Relaxed surfaces of Sr9Ru16O52 (P-1)

Miller indices refer to the conventional cell with roughly a = 5.2 Å, b = 5.2 Å, c = 45.8 Å, alpha = 89.5°, beta = 87.0°, gamma = 120.1°. A slab's termination, or an adsorbate's site, needn't be the most stable one. Unless it was free, the lattice is the bulk crystal's, which may come from another functional.

A (001) slab (52 O, 16 Ru and 9 Sr atoms), relaxed in r2SCAN with the first 61 atoms held:
77
Lattice="5.2028 0 0 2.6007 4.5143 0 0 0 60.0049" pbc="T T F"
O 3.841 0.571 12.635
O 1.243 1.644 12.645
O 3.486 3.373 12.629
Sr 5.458 3.369 14.209
O 1.876 0.563 15.789
O 4.477 1.658 15.788
O 2.229 3.368 15.787
Ru 0.258 0.358 16.842
Ru 2.86 1.864 16.842
O 3.844 0.565 17.895
O 1.242 1.658 17.895
O 3.489 3.368 17.896
Sr 5.462 3.368 19.474
O 1.878 0.564 21.052
O 4.48 1.658 21.052
O 2.232 3.368 21.052
Ru 0.261 0.358 22.106
Ru 2.863 1.864 22.106
O 3.847 0.565 23.159
O 1.246 1.658 23.159
O 3.493 3.368 23.159
Sr 5.465 3.369 24.738
O 1.882 0.565 26.316
O 4.483 1.658 26.316
O 2.236 3.369 26.316
Ru 0.265 0.358 27.37
Ru 2.866 1.865 27.37
O 3.85 0.565 28.423
O 1.249 1.659 28.423
O 3.496 3.369 28.423
Sr 5.469 3.369 30.002
O 1.885 0.565 31.582
O 4.487 1.659 31.582
O 2.239 3.369 31.581
Ru 0.268 0.359 32.635
Ru 2.869 1.865 32.635
O 3.854 0.565 33.689
O 1.252 1.659 33.689
O 3.499 3.369 33.689
Sr 5.472 3.369 35.267
O 1.889 0.565 36.846
O 4.49 1.659 36.846
O 2.242 3.369 36.846
Ru 0.271 0.359 37.899
Ru 2.873 1.865 37.899
O 3.857 0.565 38.953
O 1.256 1.659 38.953
O 3.503 3.369 38.953
Sr 5.476 3.369 40.531
O 1.892 0.565 42.11
O 4.493 1.659 42.11
O 2.246 3.369 42.109
Ru 0.275 0.359 43.163
Ru 2.876 1.866 43.163
O 3.86 0.565 44.217
O 1.258 1.66 44.216
O 3.506 3.37 44.217
Sr 5.479 3.369 45.796
O 1.892 0.579 47.36
O 4.496 1.653 47.37
O 2.249 3.365 47.376
O 2.632 3.916 7.916
O 4.584 0.563 7.984
Sr 5.486 3.361 8.92
O 1.873 0.565 10.494
O 4.486 1.708 10.555
O 2.169 3.367 10.57
Ru 0.253 0.364 11.579
Ru 2.851 1.866 11.582
Ru 0.283 0.357 48.423
Ru 2.882 1.86 48.426
O 3.851 0.514 49.448
O 3.565 3.37 49.435
O 1.261 1.658 49.511
Sr 5.455 3.375 51.085
O 3.765 1.649 52.018
O 3.113 2.808 52.09
